Relaxed structures from a DFT study of these cases:
- an O vacancy near the interface of amorphous SiO2 on amorphous InGaZnO4
- an O vacancy with added 2 H near the interface of amorphous SiO2 on amorphous InGaZnO4

They can include metastable forms and reference structures, such as a clean host or a free molecule. Learned potentials proposed many of the starting structures, and made any amorphous part.

A periodic cell (Ga20H2In20O149Si35Zn20, charge +2), relaxed in r2SCAN:
246
Lattice="11 0 0 0 11 0 0 0 26.3236" pbc="T T T"
Si 9.29 10.112 0.115
O 7.594 9.986 0.201
O 6.679 1.904 0.343
O 4.614 10.293 0.341
O 9.723 0.571 0.518
O 1.553 7.472 0.548
O 4.622 3.776 0.567
Zn 0.482 5.782 0.599
Ga 6.255 0.187 0.742
Zn 8.788 2.171 0.656
O 2.107 2.551 0.769
O 1.922 10.44 0.83
In 5.423 5.799 0.932
O 9.588 5.982 1.092
O 6.755 7.406 1.173
O 9.989 9.044 1.159
Ga 0.852 8.822 1.877
Zn 2.988 3.929 1.984
In 8.726 7.558 2.021
In 1.768 1.071 2.213
O 9.04 3.209 2.254
O 1.051 4.788 2.269
Zn 4.487 9.543 2.464
O 6.071 10.923 2.526
O 4.309 5.476 2.688
O 2.533 8.541 2.833
Ga 10.64 3.708 2.945
O 6.034 2.954 3.19
O 10.821 7.576 3.167
O 0.643 10.372 3.184
O 3.427 0.026 3.273
O 0.5 2.17 3.525
O 3.183 2.633 3.46
Zn 7.875 2.568 3.623
Zn 3.568 7.087 3.631
Ga 5.549 4.596 3.808
O 8.133 8.572 3.791
In 4.994 1.304 3.944
Zn 0.721 6.004 3.912
Zn 7.361 10.351 3.89
O 7.012 5.74 4.04
O 4.999 8.393 4.014
Ga 2.192 9.928 4.153
O 8.545 0.844 4.323
O 10.23 4.676 4.549
In 10.622 0.654 4.731
Zn 6.615 7.544 4.666
O 2.378 6.226 4.918
In 9.923 8.255 4.948
Ga 2.513 2.276 5.137
O 6.081 0 5.283
O 1.776 0.615 5.439
O 4.76 4.676 5.471
O 7.296 3.195 5.625
In 8.245 5.138 5.627
O 2.7 9.079 5.69
Zn 4.927 9.432 5.824
O 4.247 1.987 5.928
O 10.732 9.871 5.867
Ga 3.1 5.014 6.208
O 0.213 7.032 6.197
O 1.823 3.609 6.279
Zn 10.791 3.705 6.251
O 8.581 7.22 6.285
In 7.863 1.225 6.423
O 10.063 1.899 6.378
Ga 1.939 7.59 6.484
O 6.072 7.964 6.638
Ga 5.613 3.513 6.706
O 9.473 4.83 7.325
O 8.168 10.311 7.271
In 2.008 10.522 7.265
O 3.178 6.464 7.375
Ga 4.551 0.979 7.592
O 6.603 4.984 7.583
Ga 7.63 8.542 7.561
O 4.269 10.168 7.568
O 6.121 1.903 7.694
Ga 10.138 6.646 7.687
Zn 10.034 9.922 7.703
Zn 5.216 6.639 7.804
O 3.962 3.972 7.892
O 1.643 8.611 8.18
O 2.83 1.28 8.293
Zn 10.342 1.713 8.361
Ga 2.384 3.058 8.419
O 0.366 0.061 8.486
O 8.439 2.233 8.543
Ga 7.957 4.091 8.621
O 9.385 8.17 8.555
O 0.578 3.212 8.781
O 0.528 6.061 8.854
In 2.372 6.982 9.419
O 4.465 7.543 9.447
O 6.912 8.735 9.357
Ga 6.816 1.617 9.598
In 4.891 9.557 9.635
O 5.156 0.647 9.762
Zn 4.76 4.127 9.76
Ga 10.857 4.592 9.762
O 9.036 5.006 9.843
Zn 0.947 9.636 9.941
O 6.552 3.488 9.954
H 6.73 7.187 10.158
O 3.111 3.063 10.268
In 8.628 8.931 10.558
O 2.868 10.057 10.594
O 3.609 5.563 10.668
O 10.217 10.251 10.687
In 3.126 1.076 10.752
O 6.575 6.42 10.777
O 1.436 7.998 11.107
O 7.647 1.092 11.155
O 9.834 2.612 11.313
O 0.707 4.918 11.401
Ga 4.833 6.767 11.391
Ga 8.162 5.532 11.46
Ga 10.441 0.882 11.574
Zn 2.542 4.249 11.674
O 9.171 7.108 11.662
O 1.232 1.368 11.836
O 4.76 8.574 11.936
In 7.717 3.053 12.041
In 0.264 6.846 12.388
O 7.558 9.303 12.409
Zn 10.762 3.7 12.616
In 2.747 9.082 12.62
O 5.627 2.695 12.718
O 3.632 0.882 12.846
Zn 7.917 0.228 12.92
O 9.922 0.023 13.229
O 4.691 6.053 13.211
Zn 8.56 7.964 13.416
Ga 5.83 9.164 13.384
O 6.035 0.043 13.508
Si 5.062 1.337 13.52
O 2.183 7.072 13.509
O 2.842 4.368 13.595
O 10.312 5.409 13.636
O 10.43 8.371 13.646
O 1.342 10.192 13.796
In 1.739 1.353 13.895
O 8.232 2.038 13.92
Si 3.226 5.946 13.956
O 10.896 2.565 14.14
Si 10.757 9.892 14.07
O 6.782 7.746 14.342
In 4.942 3.925 14.405
O 4.166 9.228 14.444
Si 9.461 2.431 14.901
O 4.76 1.973 14.964
O 6.652 5.068 15.098
Si 9.842 5.357 15.173
H 7.426 4.465 15.287
O 9.044 3.956 15.436
O 8.727 6.533 15.449
Si 7.101 6.656 15.488
O 3.617 5.837 15.557
O 10.276 10.027 15.609
O 2.035 1.912 15.787
Si 4.133 9.671 16.03
O 0.1 5.522 16.134
O 9.664 1.509 16.202
O 5.454 10.543 16.308
O 2.821 10.502 16.454
O 7.912 10.682 16.691
Si 9.495 10.968 16.668
O 4.566 3.87 16.831
O 6.543 7.041 16.922
Si 2.489 1.008 17.022
O 4.262 8.384 16.997
Si 3.618 5.193 17.072
Si 6.516 0.207 17.31
O 6.351 1.833 17.329
O 2.14 4.852 17.592
Si 0.602 5.394 17.657
O 3.781 1.567 17.84
Si 5.002 2.598 17.817
Si 5.268 7.465 17.853
O 1.34 0.972 18.149
O 4.407 6.119 18.124
O 10.088 10.675 18.13
O 0.558 6.889 18.27
O 10.648 4.409 18.497
O 6.338 10.707 18.841
Si 0.032 0.653 19.012
O 5.862 8.147 19.189
O 10.126 1.963 19.3
O 5.291 3.241 19.268
O 2.546 7.976 19.624
Si 1.071 7.313 19.738
Si 10.397 3.463 19.797
Si 5.809 9.627 19.914
O 4.248 9.853 20.279
O 3.149 4.169 20.445
O 0.456 10.979 20.401
O 0.097 8.376 20.465
Si 4.724 3.9 20.625
O 1.171 5.969 20.618
O 0.724 3.415 20.711
O 9.157 4.015 20.696
O 5.402 5.348 20.901
Si 3.284 8.708 20.876
Si 1.756 4.563 21.137
Si 0.602 9.673 21.321
O 6.6 9.729 21.31
O 4.071 7.574 21.727
O 2.142 9.415 21.768
O 4.978 2.953 21.905
Si 5.06 6.361 22.116
Si 8.828 3.926 22.281
O 7.53 3.01 22.54
O 6.474 6.986 22.539
O 1.912 4.707 22.729
O 10.771 9.873 22.668
Si 6.678 10.351 22.828
O 6.013 0.823 22.895
O 8.915 8.045 22.857
Si 6.078 2.424 22.965
O 10.149 3.39 23.042
O 8.557 5.399 22.95
O 8.265 10.592 23.091
Si 7.905 6.857 23.235
O 4.389 5.492 23.337
Si 9.405 9.503 23.402
Si 2.932 5.034 23.924
O 6.023 9.409 23.955
O 5.704 2.925 24.469
Si 10.557 3.418 24.613
O 2.953 3.67 24.814
O 2.417 6.33 24.765
O 0.719 2.321 24.857
O 7.682 6.899 24.856
O 9.678 9.498 24.991
O 2.826 9.086 25.142
O 2.981 0.914 25.224
O 10.909 4.911 25.205
O 9.127 3.165 25.378
Si 2.22 2.364 25.473
In 8.728 5.253 25.728
In 6.293 8.387 25.673
Si 2.77 7.565 25.756
Si 5.903 3.227 26.046
Si 3.067 10.465 25.991
O 4.336 7.309 26.248
O 6.855 4.55 26.28

A periodic cell (Ga20H2In20O149Si35Zn20, charge +2), relaxed in r2SCAN:
246
Lattice="11 0 0 0 11 0 0 0 26.3236" pbc="T T T"
Si 9.278 10.115 0.13
O 7.584 9.991 0.224
O 4.603 10.304 0.344
O 6.676 1.91 0.351
O 9.72 0.576 0.515
Zn 8.787 2.179 0.65
O 4.617 3.78 0.568
Zn 0.477 5.786 0.595
O 1.551 7.477 0.551
Ga 6.243 0.194 0.747
O 2.094 2.556 0.766
O 1.914 10.444 0.831
In 5.418 5.807 0.924
O 9.585 5.988 1.093
O 6.756 7.408 1.166
O 9.984 9.054 1.175
Ga 0.851 8.827 1.881
Zn 2.989 3.933 1.976
In 8.722 7.56 2.026
In 1.764 1.075 2.212
O 9.05 3.205 2.255
O 1.051 4.792 2.267
Zn 4.483 9.551 2.47
O 6.062 10.931 2.532
O 4.313 5.486 2.687
O 2.536 8.55 2.836
Ga 10.646 3.707 2.949
O 6.038 2.965 3.192
O 10.822 7.58 3.172
O 0.641 10.377 3.19
O 3.424 0.037 3.277
O 0.512 2.176 3.542
O 3.186 2.643 3.455
Zn 7.879 2.573 3.624
Zn 3.572 7.095 3.629
Ga 5.555 4.609 3.804
O 8.134 8.581 3.794
In 4.993 1.316 3.943
Zn 0.72 6.006 3.909
Zn 7.362 10.361 3.889
O 7.018 5.754 4.039
O 5.004 8.4 4.022
Ga 2.192 9.936 4.157
O 8.548 0.849 4.327
O 10.235 4.674 4.553
In 10.622 0.654 4.742
Zn 6.624 7.555 4.677
O 2.379 6.232 4.914
In 9.923 8.258 4.954
Ga 2.503 2.28 5.125
O 6.085 0.014 5.286
O 1.778 0.617 5.444
O 4.769 4.697 5.472
O 7.306 3.206 5.622
In 8.259 5.143 5.617
O 2.702 9.082 5.691
Zn 4.935 9.444 5.822
O 4.242 2.002 5.92
O 10.736 9.869 5.876
Ga 3.099 5.014 6.199
O 0.21 7.024 6.199
O 1.822 3.613 6.274
Zn 10.789 3.703 6.264
O 8.581 7.221 6.288
In 7.861 1.228 6.428
O 10.059 1.897 6.39
Ga 1.935 7.59 6.473
Ga 5.624 3.523 6.697
O 6.081 7.981 6.652
O 9.465 4.828 7.329
O 8.174 10.313 7.275
In 2.015 10.523 7.269
O 3.176 6.465 7.369
Ga 4.558 1.004 7.585
O 6.6 4.989 7.593
Ga 7.639 8.549 7.585
O 4.276 10.19 7.559
O 6.127 1.926 7.685
Ga 10.134 6.641 7.693
Zn 10.037 9.917 7.717
Zn 5.221 6.618 7.76
O 3.961 3.981 7.888
O 1.632 8.606 8.169
O 2.834 1.29 8.293
Zn 10.34 1.706 8.376
Ga 2.386 3.069 8.413
O 0.373 0.06 8.489
O 8.438 2.226 8.559
Ga 7.958 4.089 8.631
O 9.382 8.161 8.57
O 0.581 3.209 8.772
O 0.52 6.049 8.86
In 2.351 6.981 9.402
O 4.46 7.581 9.392
O 6.929 8.756 9.389
Ga 6.837 1.628 9.631
In 4.909 9.6 9.612
O 5.165 0.679 9.748
Zn 4.771 4.121 9.749
Ga 10.868 4.574 9.779
O 9.049 4.988 9.854
Zn 0.947 9.635 9.941
O 6.557 3.495 9.969
H 6.811 7.193 10.127
O 3.122 3.074 10.267
O 2.87 10.051 10.541
In 8.645 8.909 10.618
In 3.108 1.074 10.72
O 3.639 5.589 10.668
O 6.604 6.431 10.74
O 10.219 10.248 10.683
O 1.455 7.992 11.11
O 7.633 1.087 11.203
Ga 4.847 6.884 11.193
O 9.846 2.592 11.311
O 0.758 4.895 11.399
Ga 8.166 5.495 11.467
Ga 10.461 0.869 11.597
Zn 2.596 4.257 11.689
O 9.177 7.069 11.683
O 1.257 1.337 11.844
O 4.801 8.642 11.88
In 7.713 3.037 12.127
In 0.284 6.822 12.392
O 7.622 9.251 12.508
Zn 10.793 3.666 12.61
In 2.769 9.099 12.598
O 3.647 0.76 12.785
O 5.636 2.64 12.822
Zn 7.964 0.216 12.97
O 4.699 6.265 13.164
O 9.957 10.985 13.237
Ga 5.861 9.177 13.376
O 6.076 0.021 13.527
Si 5.034 1.256 13.513
O 2.197 7.027 13.495
Zn 8.568 7.841 13.498
O 3.059 4.375 13.58
O 10.368 5.359 13.623
O 10.451 8.333 13.644
H 5.436 6.721 13.663
O 1.361 10.149 13.814
In 1.776 1.293 13.92
O 8.299 2.013 13.95
Si 3.252 5.946 13.998
O 10.959 2.507 14.108
Si 10.771 9.846 14.085
O 6.591 7.616 14.292
O 4.171 9.21 14.424
In 5.029 3.732 14.646
Si 9.54 2.419 14.925
O 4.595 1.784 14.967
O 6.443 5.076 15.042
Si 9.825 5.34 15.143
O 8.648 6.504 15.236
O 9.191 3.912 15.491
Si 7.004 6.499 15.45
O 3.615 5.879 15.582
O 10.274 9.966 15.621
O 1.972 1.825 15.84
Si 4.152 9.624 16.023
O 0.029 5.685 16.14
O 9.76 1.464 16.199
O 5.469 10.498 16.308
O 2.836 10.431 16.476
O 7.915 10.725 16.65
Si 9.51 10.941 16.667
O 4.451 3.819 16.868
O 6.632 7.026 16.92
O 4.315 8.324 16.966
Si 2.471 0.923 17.059
Si 3.598 5.222 17.093
Si 6.517 0.205 17.292
O 6.29 1.829 17.307
O 2.098 4.96 17.584
Si 0.547 5.483 17.648
Si 5.345 7.434 17.832
O 3.751 1.507 17.886
Si 4.948 2.56 17.861
O 4.47 6.092 18.123
O 1.346 0.844 18.205
O 10.047 10.648 18.153
O 0.494 6.953 18.313
O 10.63 4.451 18.476
O 6.374 10.71 18.83
Si 10.993 0.63 19.03
O 10.134 1.985 19.241
O 5.905 8.143 19.173
O 5.27 3.22 19.292
O 2.529 7.994 19.626
Si 10.387 3.482 19.758
Si 1.051 7.341 19.77
Si 5.838 9.622 19.894
O 4.272 9.85 20.237
O 3.135 4.178 20.442
O 0.347 0.009 20.467
O 0.097 8.397 20.526
Si 4.707 3.906 20.639
O 1.165 5.987 20.632
O 0.708 3.433 20.685
O 9.146 4.008 20.673
O 5.387 5.354 20.901
Si 3.289 8.736 20.856
Si 1.739 4.572 21.133
O 6.61 9.732 21.301
Si 0.601 9.704 21.363
O 4.064 7.597 21.719
O 2.166 9.487 21.741
O 4.958 2.965 21.924
Si 5.046 6.378 22.11
Si 8.822 3.935 22.259
O 7.519 3.029 22.531
O 6.463 6.997 22.535
O 1.897 4.699 22.728
O 10.813 9.855 22.744
Si 6.699 10.362 22.815
O 6.028 0.832 22.881
O 8.556 5.413 22.915
O 8.908 8.055 22.853
Si 6.076 2.432 22.965
O 10.139 3.401 23.031
O 8.29 10.605 23.069
Si 7.899 6.863 23.22
O 4.37 5.51 23.329
Si 9.41 9.503 23.415
Si 2.918 5.04 23.919
O 6.052 9.426 23.953
O 5.705 2.923 24.474
Si 10.546 3.428 24.602
O 0.71 2.332 24.849
O 2.946 3.68 24.816
O 2.403 6.337 24.763
O 7.676 6.893 24.843
O 9.638 9.481 25.009
O 2.819 9.093 25.142
O 2.969 0.921 25.223
O 10.899 4.92 25.199
O 9.118 3.172 25.37
Si 2.21 2.372 25.469
In 8.723 5.261 25.727
In 6.304 8.392 25.665
Si 2.764 7.571 25.753
Si 5.901 3.231 26.05
Si 3.058 10.472 25.991
O 4.333 7.316 26.238
O 6.852 4.554 26.284

A periodic cell (Ga20H2In20O149Si35Zn20, charge +2), relaxed in r2SCAN:
246
Lattice="11 0 0 0 11 0 0 0 26.3236" pbc="T T T"
Si 9.293 10.134 0.112
O 7.595 10.011 0.208
O 6.679 1.928 0.388
O 4.597 10.326 0.359
O 9.736 0.591 0.512
O 4.604 3.793 0.589
Zn 0.472 5.808 0.61
O 1.556 7.49 0.568
Zn 8.792 2.184 0.662
Ga 6.25 0.201 0.758
O 2.046 2.571 0.765
O 1.904 10.451 0.837
In 5.418 5.83 0.95
O 9.584 6.007 1.124
O 9.996 9.062 1.147
O 6.771 7.422 1.161
Zn 2.978 3.965 1.949
Ga 0.843 8.854 1.891
In 8.729 7.597 2.044
In 1.753 1.088 2.212
O 9.091 3.193 2.272
O 1.054 4.82 2.283
Zn 4.473 9.576 2.483
O 6.06 10.961 2.544
O 4.295 5.515 2.693
O 2.5 8.578 2.866
Ga 10.671 3.725 2.975
O 6.042 3.01 3.205
O 10.798 7.623 3.191
O 0.617 10.429 3.197
O 3.403 0.05 3.277
O 3.185 2.657 3.393
O 0.565 2.22 3.63
Zn 7.869 2.59 3.611
Zn 3.558 7.126 3.641
Ga 5.543 4.652 3.814
O 8.133 8.654 3.781
In 4.96 1.36 3.906
Zn 0.705 6.054 3.928
O 7.022 5.779 3.992
O 5.011 8.41 3.999
Zn 7.326 10.408 3.953
Ga 2.163 9.972 4.187
O 8.537 0.897 4.346
O 10.239 4.695 4.561
Zn 6.65 7.581 4.674
In 10.61 0.67 4.786
O 2.365 6.271 4.926
Ga 2.405 2.341 5.035
In 9.902 8.325 4.978
O 5.998 0.07 5.304
O 1.799 0.643 5.456
O 4.777 4.776 5.488
In 8.297 5.168 5.548
O 7.285 3.258 5.663
O 2.709 9.099 5.705
O 4.202 2.112 5.842
Zn 4.876 9.441 5.808
O 10.852 9.875 5.904
O 1.794 3.663 6.216
Ga 3.088 5.044 6.21
O 0.184 7.044 6.207
O 8.535 7.226 6.188
Zn 10.79 3.735 6.309
O 10.054 1.93 6.416
In 7.851 1.287 6.452
Ga 1.912 7.615 6.483
O 6.055 8.011 6.615
Ga 5.61 3.568 6.701
O 8.279 10.284 6.961
O 9.419 4.858 7.329
In 1.962 10.545 7.292
Ga 4.491 1.036 7.365
O 3.158 6.499 7.383
Ga 7.581 8.653 7.523
O 4.247 10.241 7.555
O 6.049 1.915 7.71
O 6.52 4.995 7.688
Ga 10.106 6.647 7.689
Zn 10.031 9.924 7.74
Zn 5.251 6.668 7.778
O 3.908 4.008 7.862
O 1.595 8.63 8.186
O 2.843 1.311 8.274
Zn 10.308 1.745 8.413
Ga 2.385 3.075 8.445
O 0.329 0.095 8.538
O 8.381 2.237 8.546
O 9.274 8.138 8.512
Ga 7.928 4.114 8.647
O 0.576 3.257 8.734
O 0.502 6.108 8.883
O 6.924 9.209 9.217
O 4.503 7.657 9.348
In 2.393 7.02 9.406
Ga 6.772 1.629 9.647
In 4.896 9.694 9.61
Zn 4.782 4.224 9.651
Ga 10.89 4.612 9.78
O 9.06 4.927 9.88
O 5.133 0.736 9.999
O 6.505 3.488 10.018
Zn 0.888 9.581 9.973
O 3.138 3.095 10.29
In 8.458 8.69 10.542
O 2.823 10.04 10.539
O 3.741 5.657 10.649
In 3.069 1.067 10.71
O 10.114 10.09 10.655
O 6.762 6.572 10.833
Ga 5.036 6.958 11.086
O 1.471 7.941 11.135
O 7.687 1.151 11.19
O 9.977 2.503 11.273
O 0.814 4.867 11.4
Ga 10.441 0.712 11.526
Ga 8.114 5.521 11.46
H 5.416 2.659 11.734
Zn 2.692 4.353 11.674
O 9.243 7.015 11.717
O 1.232 1.188 11.82
O 4.788 8.678 11.852
In 8.003 3.047 12.08
In 0.282 6.775 12.416
O 7.586 9.223 12.418
Zn 10.913 3.59 12.593
In 2.771 9.037 12.578
O 5.608 2.584 12.681
Zn 7.958 0.146 12.871
O 3.615 0.834 12.857
O 4.677 6.448 13.232
O 9.966 10.906 13.228
Ga 5.855 9.093 13.365
Si 5.052 1.19 13.512
O 2.171 7.011 13.549
Zn 8.581 7.896 13.467
O 6.066 10.963 13.459
O 3.166 4.4 13.584
O 10.41 5.263 13.636
H 5.493 6.078 13.667
O 10.459 8.257 13.709
O 1.366 10.071 13.844
In 1.707 1.198 13.892
O 8.312 1.936 13.911
Si 3.281 5.988 14.029
O 10.97 2.451 14.123
Si 10.771 9.779 14.101
O 4.174 9.214 14.43
O 6.807 7.845 14.462
O 6.35 5.254 14.747
In 4.957 3.788 14.791
Si 9.531 2.348 14.908
O 4.943 1.83 14.966
Si 9.835 5.251 15.143
O 8.67 6.396 15.299
Si 7.045 6.551 15.434
O 9.157 3.832 15.469
O 3.606 5.819 15.632
O 10.269 9.922 15.635
O 2.225 1.832 15.73
Si 4.174 9.611 16.026
O 0.046 5.563 16.148
O 9.761 1.411 16.193
O 5.459 10.533 16.319
O 2.851 10.402 16.515
O 7.916 10.69 16.7
Si 9.511 10.894 16.681
O 4.491 3.826 16.946
O 4.383 8.302 16.95
Si 2.521 0.929 17.017
O 6.6 6.838 16.951
Si 3.573 5.209 17.164
Si 6.519 0.191 17.323
O 6.321 1.821 17.387
O 2.084 4.896 17.641
Si 0.527 5.419 17.668
O 3.768 1.496 17.909
Si 4.974 2.537 17.935
Si 5.357 7.388 17.851
O 1.299 0.948 18.059
O 4.411 6.104 18.193
O 10.08 10.616 18.159
O 0.47 6.903 18.304
O 10.607 4.401 18.503
O 6.35 10.683 18.851
Si 0.034 0.628 18.99
O 5.936 8.111 19.175
O 10.135 1.94 19.286
O 5.262 3.194 19.366
O 2.498 7.952 19.623
Si 10.376 3.442 19.794
Si 1.012 7.316 19.762
Si 5.822 9.585 19.906
O 4.248 9.79 20.224
O 0.512 10.988 20.379
O 3.124 4.211 20.468
O 0.066 8.398 20.495
O 1.108 5.976 20.648
O 0.702 3.417 20.717
Si 4.686 3.902 20.696
O 9.12 3.964 20.684
O 5.41 5.329 20.948
Si 3.267 8.681 20.856
Si 1.716 4.577 21.157
Si 0.609 9.695 21.325
O 6.575 9.717 21.32
O 4.051 7.552 21.714
O 2.149 9.412 21.763
O 4.899 2.963 21.985
Si 5.052 6.364 22.143
Si 8.789 3.935 22.27
O 7.476 3.045 22.554
O 6.453 7.014 22.567
O 1.886 4.718 22.748
O 10.767 9.921 22.663
O 8.906 8.075 22.848
Si 6.667 10.362 22.827
O 5.995 0.831 22.889
O 8.545 5.431 22.881
Si 6.043 2.43 23
O 10.106 3.409 23.045
O 8.255 10.618 23.073
Si 7.906 6.876 23.223
O 4.37 5.505 23.362
Si 9.4 9.534 23.39
Si 2.909 5.048 23.942
O 6.023 9.432 23.97
O 5.688 2.908 24.513
Si 10.526 3.443 24.612
O 0.69 2.343 24.838
O 2.931 3.685 24.832
O 2.4 6.347 24.781
O 7.701 6.903 24.848
O 9.665 9.526 24.98
O 2.95 0.93 25.232
O 10.884 4.933 25.213
O 2.819 9.103 25.153
O 9.101 3.19 25.388
Si 2.183 2.378 25.472
In 6.312 8.397 25.671
In 8.716 5.277 25.768
Si 2.766 7.583 25.769
Si 3.053 10.482 26.002
Si 5.892 3.24 26.082
O 4.335 7.329 26.249
O 6.837 4.57 26.3

A periodic cell (Ga20H2In20O149Si35Zn20, charge +2), relaxed in r2SCAN:
246
Lattice="11 0 0 0 11 0 0 0 26.3236" pbc="T T T"
Si 9.33 10.108 0.103
O 7.634 10.016 0.232
O 4.649 10.325 0.334
O 9.817 0.567 0.446
O 6.74 1.931 0.398
Zn 8.87 2.148 0.475
O 4.672 3.769 0.623
Zn 0.512 5.826 0.574
O 1.608 7.492 0.558
Ga 6.279 0.199 0.758
O 2.108 2.54 0.759
O 1.957 10.427 0.827
In 5.468 5.83 0.98
O 9.62 6.029 1.086
O 10.048 9.066 1.148
O 6.786 7.447 1.153
Ga 0.913 8.822 1.883
Zn 3.023 3.935 1.951
In 8.748 7.616 1.993
O 9.165 3.235 2.061
In 1.776 1.044 2.191
O 1.125 4.808 2.217
Zn 4.536 9.57 2.546
O 6.081 10.997 2.552
O 4.325 5.499 2.713
Ga 10.746 3.687 2.848
O 2.621 8.579 2.847
O 10.896 7.586 3.136
Zn 7.948 2.457 3.247
O 0.646 10.357 3.21
O 3.434 0.06 3.298
O 3.249 2.67 3.442
O 6.158 2.995 3.45
O 0.527 2.143 3.486
Zn 3.655 7.138 3.686
O 8.203 8.724 3.705
Ga 5.544 4.663 3.872
O 7.013 5.792 3.891
Zn 0.788 6.012 3.888
In 4.984 1.346 3.986
Zn 7.363 10.43 3.955
O 5.111 8.416 4.097
Ga 2.199 9.96 4.17
O 8.541 0.983 4.322
O 10.347 4.61 4.454
In 10.618 0.732 4.817
Zn 6.809 7.601 4.758
O 2.406 6.309 4.927
In 9.989 8.368 4.867
Ga 2.497 2.339 5.095
In 8.467 5.124 5.231
O 6.077 0.076 5.321
O 1.762 0.681 5.448
O 4.776 4.784 5.548
O 2.696 9.139 5.711
O 4.216 2.065 5.948
O 8.597 7.13 5.888
Zn 4.905 9.474 5.863
O 10.771 9.928 5.931
O 7.334 3.5 6.122
O 1.757 3.714 6.074
Ga 3.054 5.058 6.23
O 0.212 7.101 6.155
Zn 10.826 3.65 6.417
In 7.826 1.39 6.455
O 9.996 1.907 6.503
Ga 1.933 7.644 6.48
O 6.122 8.037 6.712
Ga 5.489 3.568 6.809
O 8.196 10.432 7.075
O 9.431 4.934 7.184
In 1.872 10.581 7.288
O 3.161 6.527 7.394
Ga 10.02 6.744 7.538
Ga 4.434 1.02 7.615
O 4.216 10.214 7.587
Ga 7.434 8.889 7.689
O 5.977 1.958 7.798
Zn 9.952 10.008 7.751
O 3.723 3.988 7.869
Zn 5.253 6.749 7.885
O 6.232 4.929 8.091
Ga 8.002 4.16 8.209
O 1.601 8.657 8.177
O 2.708 1.303 8.297
O 9.089 8.143 8.4
O 0.251 0.098 8.619
O 8.241 2.327 8.61
Ga 2.266 3.056 8.566
O 0.455 3.391 8.606
Zn 10.181 1.775 8.791
O 0.376 6.264 8.852
In 2.378 7.007 9.393
O 6.854 9.335 9.38
Zn 4.726 4.446 9.523
O 4.469 7.63 9.454
Ga 6.67 1.64 9.677
Ga 10.777 4.761 9.682
O 8.917 4.883 9.719
In 4.785 9.645 9.742
O 4.99 0.716 9.849
Zn 0.898 9.489 9.933
O 2.869 3.059 10.356
O 5.978 3.302 10.406
O 3.618 5.639 10.623
In 8.361 8.55 10.589
O 2.739 10.046 10.631
O 10.114 9.799 10.678
In 3.059 1.065 10.82
O 6.678 6.553 10.826
O 9.972 2.07 10.85
O 1.489 7.873 11.133
O 7.529 1.152 11.232
H 5.585 3.025 11.277
Ga 8.023 5.431 11.303
Ga 4.951 6.877 11.324
O 0.607 4.772 11.382
Ga 10.448 0.406 11.502
Zn 2.635 4.374 11.717
O 9.192 6.873 11.718
O 1.175 1.169 11.924
O 4.765 8.723 11.894
Zn 0.182 2.973 12.053
In 7.821 2.999 12.196
In 0.276 6.744 12.384
O 7.552 9.204 12.443
In 2.751 8.968 12.657
Zn 7.898 0.122 12.888
O 3.619 0.858 12.892
O 5.671 2.628 12.866
O 4.625 6.4 13.14
H 9.588 4.915 13.169
O 9.919 10.826 13.227
Ga 5.824 9.088 13.435
Zn 8.535 7.857 13.482
Si 5.054 1.257 13.6
O 3.057 4.404 13.593
O 2.085 6.997 13.592
O 6.043 10.979 13.563
O 10.252 5.34 13.74
O 10.421 8.203 13.667
O 8.384 1.917 13.905
O 10.994 2.543 13.932
O 1.328 10.052 13.86
In 1.763 1.187 14.014
Si 3.304 6.008 13.971
Si 10.743 9.714 14.11
O 6.81 7.78 14.442
O 4.155 9.19 14.488
In 4.994 3.813 14.628
Si 9.643 2.356 14.836
O 6.493 5.096 14.921
O 4.69 1.842 15.048
Si 9.758 5.269 15.337
O 9.224 3.78 15.528
O 8.63 6.403 15.515
Si 6.976 6.509 15.469
O 3.633 5.874 15.589
O 10.22 9.817 15.634
O 1.982 1.893 15.87
O 9.963 1.351 16.051
O 0.081 5.612 16.145
Si 4.154 9.646 16.07
O 5.487 10.501 16.351
O 2.849 10.509 16.468
O 7.951 10.81 16.648
Si 9.551 10.901 16.635
O 4.53 3.866 16.893
O 6.492 6.942 16.94
Si 2.498 0.989 17.087
Si 3.605 5.224 17.094
O 4.257 8.379 17.058
Si 6.545 0.222 17.315
O 6.329 1.841 17.36
O 2.119 4.87 17.587
Si 0.601 5.449 17.661
O 3.776 1.568 17.91
Si 4.994 2.599 17.879
Si 5.273 7.434 17.881
O 10.1 10.648 18.122
O 1.379 0.887 18.237
O 4.362 6.122 18.19
O 0.578 6.93 18.301
O 10.629 4.461 18.479
O 6.429 10.691 18.844
Si 0.009 0.641 19.021
O 10.134 1.989 19.221
O 5.892 8.133 19.206
O 5.312 3.242 19.321
O 2.566 8.02 19.638
Si 10.389 3.481 19.751
Si 1.103 7.339 19.766
Si 5.861 9.621 19.907
O 4.3 9.883 20.26
O 0.334 0.014 20.46
O 3.15 4.143 20.473
O 0.13 8.393 20.508
O 1.216 5.992 20.641
O 0.712 3.441 20.675
Si 4.73 3.921 20.659
O 9.138 4.005 20.651
O 5.378 5.387 20.904
Si 3.311 8.77 20.871
Si 1.755 4.563 21.143
Si 0.611 9.707 21.346
O 6.635 9.735 21.315
O 2.176 9.523 21.737
O 4.067 7.632 21.752
O 5.001 3.002 21.958
Si 5.046 6.404 22.119
Si 8.842 3.95 22.241
O 7.565 3.021 22.552
O 6.462 7.015 22.551
O 1.907 4.684 22.744
O 10.824 9.849 22.729
O 8.908 8.063 22.818
Si 6.719 10.376 22.82
O 6.048 0.846 22.891
O 8.559 5.427 22.884
Si 6.115 2.445 22.986
O 10.197 3.457 22.976
O 8.31 10.62 23.079
Si 7.908 6.871 23.207
O 4.38 5.52 23.332
Si 9.42 9.499 23.395
Si 2.936 5.042 23.926
O 6.07 9.448 23.963
O 5.759 2.923 24.507
Si 10.589 3.479 24.547
O 0.735 2.37 24.824
O 2.986 3.688 24.837
O 2.421 6.34 24.77
O 7.707 6.902 24.834
O 9.648 9.442 24.988
O 2.876 9.092 25.139
O 2.981 0.92 25.213
O 10.923 4.954 25.186
O 9.131 3.217 25.265
Si 2.23 2.375 25.461
In 8.753 5.285 25.733
In 6.327 8.403 25.657
Si 2.814 7.571 25.753
Si 3.103 10.474 25.985
Si 5.948 3.246 26.08
O 4.378 7.299 26.231
O 6.889 4.574 26.318
